Relaxed structures from a DFT study of Cu at the Σ19 (116)[1-10] symmetric tilt grain boundary in bcc Mo

They can include metastable forms and reference structures, such as a clean host or a free molecule. Learned potentials proposed many of the starting structures, and made any amorphous part.

A periodic cell (CuMo107), relaxed in r2SCAN with the first 14 atoms held:
108
Lattice="4.4559 6.867 0 -4.4559 6.867 0 0 0 28.1963" pbc="T T T"
Mo 1.114 2.808 0.49
Mo -1.114 4.983 0.503
Mo 1.114 9.675 0.49
Mo -1.114 11.85 0.503
Mo -3.342 7.111 1.03
Mo 1.114 7.111 1.03
Mo -1.114 2.448 1.872
Mo -1.114 9.315 1.872
Mo -1.114 6.894 26.593
Mo 3.342 6.894 26.593
Mo 1.114 4.845 27.133
Mo 1.114 11.712 27.133
Mo -1.114 2.544 27.307
Mo -1.114 9.411 27.307
Mo 1.114 4.705 2.212
Mo 1.114 11.571 2.212
Mo -1.114 6.813 2.654
Mo 3.342 6.812 2.655
Mo 1.114 2.092 3.333
Mo 1.114 8.96 3.333
Mo -1.114 4.304 3.754
Mo -1.114 11.173 3.752
Mo -3.343 6.461 4.247
Mo 1.114 6.461 4.247
Mo -1.114 1.754 4.824
Mo -1.114 8.622 4.826
Mo 1.114 3.94 5.305
Mo 1.114 10.807 5.305
Mo -1.113 6.114 5.789
Mo 3.342 6.111 5.795
Mo -3.342 8.27 6.342
Mo 1.114 8.27 6.342
Mo -1.114 3.58 6.846
Mo -1.113 10.449 6.843
Mo -3.342 5.753 7.344
Mo 1.115 5.753 7.344
Mo -1.113 7.911 7.889
Mo 3.342 7.91 7.895
Mo 1.117 3.222 8.384
Mo 1.111 10.089 8.384
Mo -1.114 5.394 8.869
Mo 3.342 5.394 8.904
Mo -3.342 7.563 9.422
Mo 1.116 7.563 9.422
Mo -1.113 2.862 9.937
Mo -1.113 9.735 9.931
Mo 1.115 5.061 10.391
Mo 1.114 11.928 10.391
Mo -1.113 7.21 10.971
Mo 3.343 7.198 11.003
Mo 1.119 2.485 11.468
Mo 1.111 9.352 11.469
Mo -1.113 4.739 11.856
Mo -1.113 11.573 11.963
Mo -3.337 6.878 12.56
Mo 1.111 6.877 12.56
Mo -1.114 2.054 13.042
Mo -1.113 8.933 13.036
Mo 1.131 4.379 13.286
Mo 1.097 11.248 13.287
Mo 1.163 1.948 14.618
Mo -1.113 4.05 14.589
Mo 1.067 8.816 14.618
Cu -1.113 10.96 14.634
Mo 3.342 6.661 14.925
Mo -1.114 6.637 15.092
Mo 1.1 4.413 15.939
Mo 1.129 11.278 15.94
Mo -1.114 2.147 16.266
Mo -1.113 9.015 16.257
Mo -3.349 6.919 16.664
Mo 1.12 6.92 16.665
Mo -1.114 11.625 17.284
Mo -1.114 4.788 17.402
Mo 1.112 2.555 17.804
Mo 1.116 9.422 17.804
Mo -1.114 7.27 18.29
Mo 3.342 7.26 18.273
Mo 1.116 5.117 18.866
Mo 1.112 11.985 18.866
Mo -1.114 2.929 19.342
Mo -1.114 9.804 19.347
Mo -3.343 7.626 19.821
Mo 1.116 7.626 19.822
Mo -1.114 5.473 20.389
Mo 3.342 5.468 20.353
Mo 1.119 3.302 20.886
Mo 1.109 10.169 20.886
Mo -1.114 7.993 21.375
Mo 3.342 7.992 21.372
Mo -3.343 5.841 21.932
Mo 1.116 5.84 21.932
Mo -1.114 3.664 22.42
Mo -1.114 10.533 22.421
Mo -3.341 8.358 22.916
Mo 1.114 8.359 22.916
Mo 3.343 6.191 23.449
Mo -1.113 6.194 23.456
Mo 1.114 4.033 23.978
Mo 1.116 10.901 23.979
Mo -1.114 1.829 24.413
Mo -1.114 8.699 24.41
Mo -3.342 6.558 25.032
Mo 1.115 6.557 25.031
Mo -1.113 4.421 25.508
Mo -1.113 11.289 25.509
Mo 1.114 2.181 25.917
Mo 1.114 9.047 25.918

A periodic cell (CuMo107), relaxed in r2SCAN with the first 14 atoms held:
108
Lattice="4.4559 6.867 0 -4.4559 6.867 0 0 0 28.1963" pbc="T T T"
Mo 1.114 2.808 0.49
Mo -1.114 4.983 0.503
Mo 1.114 9.675 0.49
Mo -1.114 11.85 0.503
Mo -3.342 7.111 1.03
Mo 1.114 7.111 1.03
Mo -1.114 2.448 1.872
Mo -1.114 9.315 1.872
Mo -1.114 6.894 26.593
Mo 3.342 6.894 26.593
Mo 1.114 4.845 27.133
Mo 1.114 11.712 27.133
Mo -1.114 2.544 27.307
Mo -1.114 9.411 27.307
Mo 1.114 4.686 2.214
Mo 1.114 11.551 2.215
Mo -1.114 6.789 2.649
Mo 3.342 6.789 2.649
Mo 1.114 2.054 3.329
Mo 1.114 8.916 3.326
Mo -1.115 4.263 3.751
Mo -1.113 11.13 3.751
Mo -3.342 6.412 4.241
Mo 1.114 6.407 4.248
Mo -1.112 8.556 4.82
Mo 3.342 8.556 4.82
Mo 1.115 3.871 5.298
Mo 1.115 10.736 5.299
Mo -1.111 6.036 5.781
Mo 3.341 6.036 5.781
Mo -3.341 8.182 6.339
Mo 1.115 8.181 6.34
Mo -1.108 3.485 6.834
Mo -1.118 10.352 6.834
Mo -3.341 5.652 7.322
Mo 1.115 5.648 7.359
Mo -1.111 7.797 7.893
Mo 3.342 7.797 7.892
Mo 1.115 3.107 8.367
Mo 1.115 9.965 8.372
Mo -1.11 5.278 8.856
Mo 3.34 5.277 8.857
Mo -3.34 7.425 9.41
Mo 1.116 7.413 9.429
Mo -1.115 2.707 9.912
Mo -1.11 9.574 9.913
Mo 1.115 11.801 10.318
Mo 1.115 4.897 10.442
Mo -1.1 7.049 11.028
Mo 3.332 7.049 11.027
Mo 1.115 2.269 11.438
Mo 1.116 9.151 11.442
Mo -1.136 4.546 11.8
Mo -1.09 11.414 11.801
Mo -3.341 6.737 12.566
Mo 1.115 6.741 12.73
Mo -1.077 1.999 13.069
Cu 1.115 4.162 13.096
Mo -1.15 8.866 13.069
Mo 1.114 11.019 13.15
Mo -1.083 4.284 14.458
Mo -1.143 11.15 14.459
Mo 1.115 2 14.632
Mo 1.115 8.878 14.637
Mo -1.127 6.794 15.138
Mo 3.356 6.795 15.137
Mo 1.115 4.603 15.783
Mo 1.114 11.488 15.892
Mo -1.111 2.368 16.248
Mo -1.117 9.235 16.249
Mo -3.342 7.095 16.731
Mo 1.114 7.091 16.692
Mo -1.112 4.941 17.339
Mo -1.115 11.808 17.34
Mo 1.114 2.736 17.784
Mo 1.114 9.598 17.784
Mo -1.111 7.43 18.29
Mo 3.339 7.43 18.29
Mo 1.114 5.255 18.821
Mo -3.341 5.255 18.859
Mo -1.111 3.074 19.336
Mo -1.116 9.942 19.336
Mo -3.341 7.758 19.831
Mo 1.114 7.758 19.822
Mo -1.113 5.593 20.372
Mo 3.341 5.593 20.372
Mo 1.114 3.416 20.877
Mo 1.114 10.28 20.876
Mo -1.113 8.1 21.377
Mo 3.342 8.1 21.377
Mo -3.342 5.938 21.928
Mo 1.115 5.936 21.921
Mo -1.113 3.756 22.416
Mo -1.113 10.623 22.416
Mo -3.341 8.442 22.913
Mo 1.115 8.441 22.914
Mo -1.112 6.265 23.454
Mo 3.342 6.264 23.454
Mo 1.115 4.096 23.973
Mo 1.115 10.961 23.973
Mo -1.113 1.887 24.41
Mo -1.114 8.754 24.41
Mo -3.341 6.597 25.034
Mo 1.114 6.597 25.032
Mo -1.113 4.456 25.511
Mo -1.114 11.323 25.511
Mo 1.114 2.212 25.914
Mo 1.114 9.08 25.915

A periodic cell (CuMo108), relaxed in r2SCAN with the first 14 atoms held:
109
Lattice="4.4559 6.867 0 -4.4559 6.867 0 0 0 28.1963" pbc="T T T"
Mo 1.114 2.808 0.49
Mo -1.114 4.983 0.503
Mo 1.114 9.675 0.49
Mo -1.114 11.85 0.503
Mo -3.342 7.111 1.03
Mo 1.114 7.111 1.03
Mo -1.114 2.448 1.872
Mo -1.114 9.315 1.872
Mo -1.114 6.894 26.593
Mo 3.342 6.894 26.593
Mo 1.114 4.845 27.133
Mo 1.114 11.712 27.133
Mo -1.114 2.544 27.307
Mo -1.114 9.411 27.307
Mo 1.114 4.697 2.186
Mo 1.114 11.565 2.187
Mo -1.115 6.8 2.621
Mo 3.342 6.8 2.621
Mo 1.114 2.07 3.301
Mo 1.114 8.937 3.299
Mo -1.114 4.288 3.718
Mo -1.114 11.154 3.719
Mo -3.343 6.437 4.205
Mo 1.113 6.437 4.202
Mo -1.113 1.723 4.781
Mo -1.114 8.589 4.781
Mo 1.114 3.908 5.249
Mo 1.114 10.775 5.25
Mo -1.115 6.076 5.731
Mo 3.343 6.077 5.731
Mo -3.342 8.226 6.279
Mo 1.114 8.23 6.268
Mo -1.114 3.53 6.778
Mo -1.113 10.397 6.778
Mo -3.342 5.701 7.271
Mo 1.114 5.703 7.262
Mo -1.116 7.853 7.811
Mo 3.344 7.853 7.812
Mo 1.114 3.158 8.3
Mo 1.114 10.031 8.303
Mo -1.115 5.334 8.786
Mo 3.343 5.334 8.786
Mo -3.341 7.489 9.327
Mo 1.115 7.51 9.28
Mo -1.114 2.786 9.846
Mo -1.112 9.654 9.846
Mo 1.115 4.977 10.252
Mo 1.115 11.852 10.296
Mo -1.118 7.128 10.881
Mo 3.349 7.128 10.881
Mo 1.115 2.358 11.357
Mo 1.115 9.281 11.375
Mo -1.123 4.61 11.765
Mo -1.104 11.477 11.765
Mo 1.114 6.83 12.223
Mo -3.34 6.804 12.467
Mo -1.128 2.013 13.038
Mo -1.1 8.88 13.04
Mo 1.115 4.17 13.105
Mo 1.114 11.157 13.2
Cu 1.113 6.219 14.519
Mo 1.114 1.891 14.565
Mo -1.086 4.138 14.573
Mo 1.115 8.815 14.63
Mo -1.141 11.004 14.573
Mo -1.255 6.695 15.252
Mo 3.481 6.694 15.253
Mo 1.114 11.303 15.986
Mo 1.114 4.333 16.052
Mo -1.117 2.205 16.324
Mo -1.111 9.071 16.324
Mo -3.343 6.954 16.838
Mo 1.113 6.975 16.922
Mo -1.116 4.797 17.456
Mo -1.114 11.664 17.457
Mo 1.113 2.575 17.903
Mo 1.113 9.468 17.879
Mo -1.112 7.303 18.387
Mo 3.338 7.304 18.387
Mo 1.114 12.002 18.946
Mo 1.114 5.138 18.96
Mo -1.118 2.957 19.421
Mo -1.11 9.824 19.422
Mo -3.342 7.651 19.92
Mo 1.114 7.657 19.934
Mo -1.114 5.495 20.452
Mo 3.341 5.495 20.452
Mo 1.114 3.324 20.954
Mo 1.114 10.19 20.951
Mo -1.116 8.016 21.444
Mo 3.343 8.016 21.444
Mo -3.342 5.861 21.992
Mo 1.114 5.863 21.993
Mo -1.113 3.686 22.477
Mo -1.114 10.552 22.477
Mo -3.342 8.379 22.971
Mo 1.114 8.38 22.975
Mo -1.114 6.21 23.499
Mo 3.343 6.21 23.499
Mo 1.115 4.05 24.019
Mo 1.115 10.915 24.017
Mo -1.113 1.842 24.446
Mo -1.114 8.709 24.446
Mo -3.341 6.566 25.065
Mo 1.115 6.566 25.064
Mo -1.113 4.432 25.536
Mo -1.113 11.298 25.536
Mo 1.114 2.189 25.941
Mo 1.114 9.055 25.943

A periodic cell (CuMo108), relaxed in r2SCAN with the first 14 atoms held:
109
Lattice="4.4559 6.867 0 -4.4559 6.867 0 0 0 28.1963" pbc="T T T"
Mo 1.114 2.808 0.49
Mo -1.114 4.983 0.503
Mo 1.114 9.675 0.49
Mo -1.114 11.85 0.503
Mo -3.342 7.111 1.03
Mo 1.114 7.111 1.03
Mo -1.114 2.448 1.872
Mo -1.114 9.315 1.872
Mo -1.114 6.894 26.593
Mo 3.342 6.894 26.593
Mo 1.114 4.845 27.133
Mo 1.114 11.712 27.133
Mo -1.114 2.544 27.307
Mo -1.114 9.411 27.307
Mo 1.113 4.693 2.187
Mo 1.114 11.56 2.187
Mo -1.115 6.794 2.618
Mo 3.341 6.793 2.619
Mo 1.113 2.057 3.299
Mo 1.114 8.925 3.299
Mo -1.115 4.275 3.717
Mo -1.115 11.144 3.715
Mo -3.342 6.422 4.204
Mo 1.113 6.423 4.204
Mo -1.114 8.571 4.775
Mo 3.342 8.573 4.774
Mo 1.114 3.887 5.248
Mo 1.114 10.754 5.248
Mo -1.114 6.053 5.728
Mo 3.342 6.056 5.725
Mo -3.341 8.202 6.276
Mo 1.113 8.201 6.276
Mo -1.114 3.504 6.776
Mo -1.114 10.372 6.77
Mo -3.342 5.674 7.266
Mo 1.114 5.673 7.266
Mo -1.114 7.817 7.803
Mo 3.342 7.824 7.797
Mo 1.109 3.123 8.3
Mo 1.118 9.99 8.3
Mo -1.114 5.296 8.785
Mo 3.342 5.296 8.766
Mo -3.346 7.456 9.322
Mo 1.118 7.456 9.322
Mo -1.114 2.752 9.846
Mo -1.114 9.586 9.812
Mo 1.112 4.942 10.27
Mo 1.116 11.81 10.271
Mo 3.342 7.101 10.809
Mo -1.114 7.089 10.875
Mo 1.105 2.341 11.39
Mo 1.123 9.209 11.39
Mo -1.114 11.309 11.669
Mo -1.114 4.581 11.768
Mo -3.241 6.804 12.421
Mo 1.012 6.803 12.421
Mo -1.115 2.015 13.052
Mo -1.114 8.834 13.108
Mo 1.133 4.249 13.167
Cu 3.341 6.272 13.232
Mo 1.094 11.116 13.168
Mo 1.106 1.943 14.639
Mo -1.114 4.165 14.559
Mo 1.123 8.811 14.641
Mo -1.115 10.971 14.607
Mo -1.115 6.695 15.215
Mo 3.342 6.696 15.535
Mo 1.107 4.466 15.984
Mo 1.121 11.333 15.984
Mo -1.114 9.094 16.341
Mo -1.114 2.27 16.355
Mo -3.327 6.989 16.835
Mo 1.097 6.989 16.835
Mo -1.114 4.833 17.441
Mo -1.115 11.693 17.479
Mo 1.115 2.631 17.879
Mo 1.112 9.497 17.879
Mo -1.115 7.334 18.383
Mo 3.341 7.353 18.45
Mo -3.34 5.171 18.948
Mo 1.112 5.171 18.948
Mo -1.114 2.991 19.425
Mo -1.114 9.854 19.423
Mo -3.338 7.68 19.916
Mo 1.111 7.68 19.915
Mo -1.114 5.52 20.451
Mo 3.342 5.521 20.461
Mo 1.114 3.345 20.951
Mo 1.114 10.212 20.951
Mo -1.114 8.039 21.444
Mo 3.342 8.042 21.461
Mo -3.341 5.883 21.991
Mo 1.113 5.882 21.992
Mo -1.113 3.705 22.478
Mo -1.114 10.572 22.479
Mo -3.34 8.395 22.967
Mo 1.113 8.395 22.967
Mo -1.113 6.225 23.501
Mo 3.343 6.225 23.503
Mo 1.114 4.061 24.015
Mo 1.115 10.929 24.016
Mo -1.114 1.855 24.449
Mo -1.114 8.721 24.446
Mo -3.341 6.575 25.066
Mo 1.114 6.575 25.065
Mo -1.113 4.44 25.538
Mo -1.113 11.305 25.539
Mo 1.115 2.195 25.941
Mo 1.114 9.062 25.94

A periodic cell (CuMo107), relaxed in r2SCAN with the first 14 atoms held:
108
Lattice="4.4559 6.867 0 -4.4559 6.867 0 0 0 28.1963" pbc="T T T"
Mo 1.114 2.808 0.49
Mo -1.114 4.983 0.503
Mo 1.114 9.675 0.49
Mo -1.114 11.85 0.503
Mo -3.342 7.111 1.03
Mo 1.114 7.111 1.03
Mo -1.114 2.448 1.872
Mo -1.114 9.315 1.872
Mo -1.114 6.894 26.593
Mo 3.342 6.894 26.593
Mo 1.114 4.845 27.133
Mo 1.114 11.712 27.133
Mo -1.114 2.544 27.307
Mo -1.114 9.411 27.307
Mo 1.115 4.709 2.209
Mo 1.114 11.576 2.209
Mo -1.114 6.819 2.652
Mo 3.341 6.819 2.651
Mo 1.113 2.103 3.332
Mo 1.114 8.97 3.332
Mo -1.114 4.316 3.748
Mo -1.115 11.182 3.748
Mo -3.343 6.475 4.243
Mo 1.113 6.474 4.244
Mo -1.114 1.771 4.823
Mo -1.114 8.638 4.823
Mo 1.114 3.958 5.302
Mo 1.114 10.825 5.3
Mo -1.113 6.132 5.787
Mo 3.341 6.132 5.786
Mo -3.342 8.292 6.336
Mo 1.113 8.293 6.336
Mo -1.114 3.603 6.838
Mo -1.115 10.47 6.839
Mo -3.343 5.779 7.336
Mo 1.113 5.778 7.345
Mo -1.115 7.938 7.886
Mo 3.341 7.938 7.886
Mo 1.113 3.252 8.382
Mo 1.113 10.118 8.378
Mo -1.114 5.425 8.879
Mo 3.341 5.425 8.879
Mo -3.342 7.598 9.407
Mo 1.114 7.596 9.412
Mo -1.111 2.903 9.927
Mo -1.117 9.769 9.927
Mo 1.113 5.095 10.41
Mo 1.113 11.966 10.368
Mo -1.115 7.251 10.976
Mo 3.342 7.251 10.976
Mo 1.114 2.539 11.474
Mo 1.114 9.399 11.459
Mo -1.1 4.772 11.898
Mo -1.129 11.639 11.898
Mo -3.343 6.922 12.514
Mo 1.114 6.932 12.556
Mo -1.115 2.12 13.032
Mo -1.115 8.987 13.031
Mo 1.114 11.298 13.255
Mo 1.113 4.467 13.377
Mo 1.114 1.895 14.601
Mo -1.1 4.059 14.644
Mo 1.114 8.768 14.61
Mo -1.128 10.925 14.643
Mo -1.163 6.634 15.031
Mo 3.388 6.633 15.032
Mo 1.113 11.238 15.989
Cu 1.114 4.248 16.059
Mo -1.088 2.128 16.296
Mo -1.142 8.996 16.297
Mo 1.112 6.866 16.594
Mo -3.344 6.887 16.737
Mo -1.141 4.736 17.397
Mo -1.09 11.602 17.398
Mo 1.113 9.361 17.811
Mo 1.112 2.469 17.867
Mo -1.096 7.212 18.278
Mo 3.321 7.211 18.277
Mo 1.114 5.046 18.794
Mo 1.113 11.947 18.914
Mo -1.119 2.882 19.358
Mo -1.111 9.749 19.359
Mo 1.113 7.573 19.824
Mo -3.343 7.585 19.854
Mo -1.113 5.434 20.387
Mo 3.338 5.435 20.388
Mo 1.113 3.27 20.906
Mo 1.113 10.125 20.892
Mo -1.115 7.955 21.381
Mo 3.341 7.955 21.381
Mo -3.342 5.806 21.947
Mo 1.113 5.802 21.912
Mo -1.112 3.635 22.43
Mo -1.118 10.502 22.429
Mo -3.342 8.331 22.922
Mo 1.113 8.329 22.922
Mo -1.112 6.168 23.461
Mo 3.34 6.169 23.461
Mo 1.114 4.013 23.985
Mo 1.114 10.878 23.98
Mo -1.116 1.811 24.416
Mo -1.113 8.677 24.417
Mo -3.342 6.544 25.036
Mo 1.114 6.539 25.028
Mo -1.115 4.41 25.513
Mo -1.112 11.277 25.512
Mo 1.114 2.171 25.919
Mo 1.114 9.032 25.923

A periodic cell (CuMo107), relaxed in r2SCAN with the first 14 atoms held:
108
Lattice="4.4559 6.867 0 -4.4559 6.867 0 0 0 28.1963" pbc="T T T"
Mo 1.114 2.808 0.49
Mo -1.114 4.983 0.503
Mo 1.114 9.675 0.49
Mo -1.114 11.85 0.503
Mo -3.342 7.111 1.03
Mo 1.114 7.111 1.03
Mo -1.114 2.448 1.872
Mo -1.114 9.315 1.872
Mo -1.114 6.894 26.593
Mo 3.342 6.894 26.593
Mo 1.114 4.845 27.133
Mo 1.114 11.712 27.133
Mo -1.114 2.544 27.307
Mo -1.114 9.411 27.307
Mo 1.112 4.686 2.208
Mo 1.116 11.553 2.208
Mo -1.114 6.791 2.643
Mo 3.342 6.786 2.648
Mo 1.113 2.051 3.321
Mo 1.116 8.919 3.321
Mo -1.114 4.264 3.749
Mo -1.114 11.132 3.741
Mo -3.344 6.409 4.234
Mo 1.116 6.41 4.234
Mo -1.113 8.556 4.814
Mo 3.343 8.556 4.811
Mo 1.118 3.871 5.289
Mo 1.112 10.738 5.288
Mo -1.113 6.036 5.765
Mo 3.343 6.033 5.794
Mo -3.34 8.183 6.325
Mo 1.114 8.183 6.325
Mo -1.113 3.482 6.825
Mo -1.113 10.36 6.814
Mo -3.34 5.656 7.319
Mo 1.115 5.656 7.319
Mo -1.112 7.802 7.867
Mo 3.344 7.788 7.875
Mo 1.113 3.096 8.357
Mo 1.118 9.963 8.357
Mo -1.113 5.285 8.811
Mo 3.343 5.249 8.915
Mo -3.353 7.415 9.397
Mo 1.13 7.414 9.398
Mo -1.112 2.703 9.896
Mo -1.111 9.548 9.866
Mo 1.097 4.926 10.331
Mo 1.134 11.793 10.332
Mo -1.111 7.052 10.96
Mo 3.345 7.067 11.014
Mo 1.146 2.297 11.412
Mo 1.086 9.163 11.412
Cu -1.114 11.369 11.734
Mo -1.113 4.538 11.765
Mo -3.355 6.726 12.547
Mo 1.132 6.724 12.547
Mo -1.113 1.962 13.087
Mo 1.101 4.155 13.124
Mo -1.113 8.829 13.073
Mo 1.127 11.023 13.122
Mo -1.113 11.188 14.406
Mo -1.113 4.269 14.534
Mo 1.117 2.026 14.635
Mo 1.114 8.893 14.635
Mo -1.113 6.79 15.186
Mo 3.342 6.81 15.162
Mo 1.134 4.604 15.877
Mo 1.098 11.47 15.877
Mo -1.113 9.233 16.245
Mo -1.113 2.358 16.275
Mo -3.336 7.094 16.731
Mo 1.111 7.094 16.731
Mo -1.113 11.803 17.342
Mo -1.113 4.936 17.386
Mo 1.12 2.728 17.802
Mo 1.109 9.595 17.801
Mo -1.113 7.427 18.313
Mo 3.342 7.426 18.312
Mo -3.341 5.252 18.865
Mo 1.115 5.252 18.865
Mo -1.113 9.937 19.348
Mo -1.113 3.067 19.354
Mo -3.34 7.755 19.842
Mo 1.114 7.755 19.842
Mo -1.113 5.59 20.392
Mo 3.343 5.59 20.382
Mo 1.115 3.412 20.892
Mo 1.115 10.279 20.892
Mo -1.113 8.099 21.39
Mo 3.343 8.1 21.391
Mo -3.342 5.936 21.937
Mo 1.116 5.936 21.938
Mo -1.113 3.755 22.428
Mo -1.113 10.622 22.426
Mo -3.341 8.441 22.922
Mo 1.115 8.441 22.922
Mo -1.113 6.264 23.464
Mo 3.343 6.264 23.462
Mo 1.115 4.095 23.983
Mo 1.115 10.962 23.982
Mo -1.113 1.886 24.417
Mo -1.113 8.753 24.416
Mo -3.342 6.597 25.04
Mo 1.115 6.597 25.04
Mo -1.113 4.456 25.517
Mo -1.113 11.323 25.517
Mo 1.115 2.213 25.918
Mo 1.113 9.08 25.919

A periodic cell (CuMo107), relaxed in r2SCAN with the first 14 atoms held:
108
Lattice="4.4559 6.867 0 -4.4559 6.867 0 0 0 28.1963" pbc="T T T"
Mo 1.114 2.808 0.49
Mo -1.114 4.983 0.503
Mo 1.114 9.675 0.49
Mo -1.114 11.85 0.503
Mo -3.342 7.111 1.03
Mo 1.114 7.111 1.03
Mo -1.114 2.448 1.872
Mo -1.114 9.315 1.872
Mo -1.114 6.894 26.593
Mo 3.342 6.894 26.593
Mo 1.114 4.845 27.133
Mo 1.114 11.712 27.133
Mo -1.114 2.544 27.307
Mo -1.114 9.411 27.307
Mo 1.115 4.691 2.203
Mo 1.115 11.557 2.203
Mo -1.114 6.794 2.64
Mo 3.342 6.793 2.639
Mo 1.114 2.059 3.317
Mo 1.114 8.925 3.317
Mo -1.114 4.273 3.738
Mo -1.114 11.139 3.738
Mo -3.342 6.42 4.229
Mo 1.114 6.42 4.23
Mo -1.113 8.569 4.804
Mo 3.342 8.57 4.804
Mo 1.115 3.884 5.281
Mo 1.114 10.751 5.281
Mo -1.114 6.051 5.764
Mo 3.342 6.052 5.763
Mo -3.341 8.198 6.315
Mo 1.114 8.198 6.316
Mo -1.113 3.503 6.81
Mo -1.114 10.368 6.815
Mo -3.342 5.671 7.311
Mo 1.114 5.671 7.311
Mo -1.113 7.816 7.859
Mo 3.342 7.818 7.858
Mo 1.112 3.12 8.348
Mo 1.117 9.986 8.347
Mo -1.114 5.3 8.835
Mo 3.343 5.295 8.827
Mo -3.342 7.449 9.382
Mo 1.117 7.448 9.382
Mo -1.113 2.743 9.881
Mo -1.113 9.597 9.896
Mo 1.12 4.944 10.322
Mo 1.11 11.811 10.322
Mo -1.112 7.072 10.973
Mo 3.344 7.08 10.96
Mo 1.118 2.313 11.42
Mo 1.112 9.18 11.419
Mo -1.113 4.576 11.792
Mo -1.114 11.434 11.785
Mo -3.349 6.737 12.55
Mo 1.123 6.739 12.55
Mo -1.113 1.989 13.029
Mo -1.114 8.831 13.091
Mo 1.125 4.164 13.172
Mo 1.104 11.028 13.172
Mo -1.113 4.177 14.54
Mo -1.113 10.995 14.562
Mo 1.063 1.909 14.651
Mo 1.167 8.777 14.652
Cu 3.341 6.833 15.016
Mo -1.113 6.72 15.177
Mo 1.109 4.555 15.93
Mo 1.121 11.424 15.93
Mo -1.114 2.302 16.304
Mo -1.112 9.158 16.273
Mo -3.326 7.041 16.777
Mo 1.1 7.042 16.777
Mo -1.113 4.874 17.398
Mo -1.114 11.771 17.383
Mo 1.118 2.67 17.827
Mo 1.11 9.537 17.827
Mo -1.114 7.368 18.327
Mo 3.342 7.383 18.319
Mo -3.344 5.208 18.891
Mo 1.117 5.209 18.891
Mo -1.113 3.029 19.377
Mo -1.113 9.888 19.361
Mo -3.344 7.717 19.871
Mo 1.118 7.717 19.871
Mo 3.343 5.545 20.401
Mo -1.113 5.553 20.398
Mo 1.112 3.376 20.91
Mo 1.117 10.243 20.91
Mo -1.113 8.061 21.398
Mo 3.342 8.06 21.394
Mo -3.343 5.905 21.953
Mo 1.116 5.905 21.953
Mo -1.113 3.724 22.44
Mo -1.113 10.59 22.437
Mo -3.34 8.414 22.938
Mo 1.114 8.415 22.939
Mo -1.113 6.241 23.47
Mo 3.343 6.241 23.471
Mo 1.115 4.074 23.991
Mo 1.114 10.942 23.992
Mo -1.113 1.866 24.421
Mo -1.113 8.735 24.423
Mo -3.342 6.583 25.046
Mo 1.115 6.583 25.046
Mo -1.113 4.443 25.521
Mo -1.113 11.31 25.52
Mo 1.114 2.201 25.927
Mo 1.114 9.069 25.927

A slab (CuMo107), relaxed in r2SCAN with the first 14 atoms held:
108
Lattice="4.4559 6.867 0 -4.4559 6.867 0 0 0 39.98" pbc="T T F"
Mo -1.113 6.954 18.646
Mo 3.343 6.954 18.646
Mo 1.115 4.88 19.193
Mo 1.115 11.747 19.193
Mo -1.113 2.616 19.312
Mo -1.113 9.483 19.312
Mo 1.115 2.745 20.704
Mo -1.113 4.949 20.741
Mo 1.115 9.612 20.704
Mo -1.113 11.816 20.741
Mo -3.341 7.062 21.288
Mo 1.115 7.062 21.288
Mo -1.113 2.389 22.086
Mo -1.113 9.256 22.086
Mo -1.112 4.124 6.5
Cu -1.113 10.948 6.575
Mo 1.229 2.051 6.971
Mo 1.002 8.918 6.971
Mo -1.113 6.502 7.449
Mo 3.343 6.618 7.474
Mo 1.071 4.396 7.823
Mo 1.16 11.263 7.823
Mo -1.113 2.293 8.272
Mo -1.113 9.116 8.328
Mo -3.365 7 8.802
Mo 1.139 7 8.802
Mo -1.113 11.718 9.323
Mo -1.113 4.842 9.39
Mo 1.109 2.664 9.901
Mo 1.122 9.531 9.901
Mo -1.113 7.345 10.406
Mo 3.343 7.363 10.421
Mo -3.35 5.188 10.892
Mo 1.125 5.188 10.892
Mo -1.113 3.002 11.395
Mo -1.113 9.877 11.39
Mo -3.337 7.704 11.908
Mo 1.112 7.704 11.908
Mo -1.113 5.539 12.436
Mo 3.343 5.549 12.416
Mo 1.118 3.382 12.955
Mo 1.113 10.249 12.955
Mo -1.113 8.072 13.435
Mo 3.343 8.076 13.448
Mo -3.341 5.916 13.978
Mo 1.116 5.916 13.978
Mo -1.113 3.741 14.467
Mo -1.113 10.608 14.469
Mo -3.341 8.429 14.959
Mo 1.115 8.429 14.959
Mo -1.113 6.264 15.509
Mo 3.343 6.261 15.506
Mo 1.115 4.11 16.024
Mo 1.115 10.977 16.024
Mo -1.113 8.767 16.446
Mo -1.113 1.898 16.452
Mo -3.341 6.627 17.091
Mo 1.115 6.627 17.091
Mo -1.113 4.501 17.546
Mo -1.113 11.366 17.545
Mo 1.116 2.259 17.933
Mo 1.114 9.126 17.933
Mo 1.115 4.636 22.433
Mo 1.115 11.503 22.433
Mo -1.113 6.748 22.876
Mo 3.343 6.748 22.875
Mo 1.115 2.02 23.544
Mo 1.115 8.887 23.544
Mo -1.113 4.236 23.961
Mo -1.113 11.103 23.96
Mo -3.341 6.386 24.46
Mo 1.115 6.386 24.46
Mo -1.113 8.545 25.034
Mo 3.343 8.545 25.034
Mo 1.115 3.863 25.513
Mo 1.115 10.73 25.513
Mo -1.113 6.034 26.004
Mo 3.343 6.034 26.004
Mo -3.341 8.192 26.546
Mo 1.115 8.192 26.546
Mo -1.113 3.504 27.029
Mo -1.113 10.371 27.029
Mo -3.341 5.666 27.539
Mo 1.115 5.666 27.539
Mo -1.113 7.825 28.077
Mo 3.342 7.825 28.077
Mo 1.115 3.127 28.585
Mo 1.115 9.993 28.585
Mo -1.113 5.305 29.097
Mo 3.342 5.305 29.097
Mo -3.341 7.476 29.575
Mo 1.115 7.476 29.575
Mo -1.113 2.788 30.085
Mo -1.113 9.655 30.085
Mo 1.115 4.956 30.584
Mo 1.114 11.823 30.584
Mo -1.113 7.115 31.167
Mo 3.342 7.115 31.167
Mo 1.114 2.427 31.706
Mo 1.115 9.294 31.706
Mo -1.113 4.547 32.185
Mo -1.113 11.414 32.186
Mo -3.341 6.636 32.557
Mo 1.114 6.636 32.557
Mo -1.113 2.051 32.983
Mo -1.113 8.918 32.983
Mo 1.114 4.29 33.481
Mo 1.114 11.157 33.481
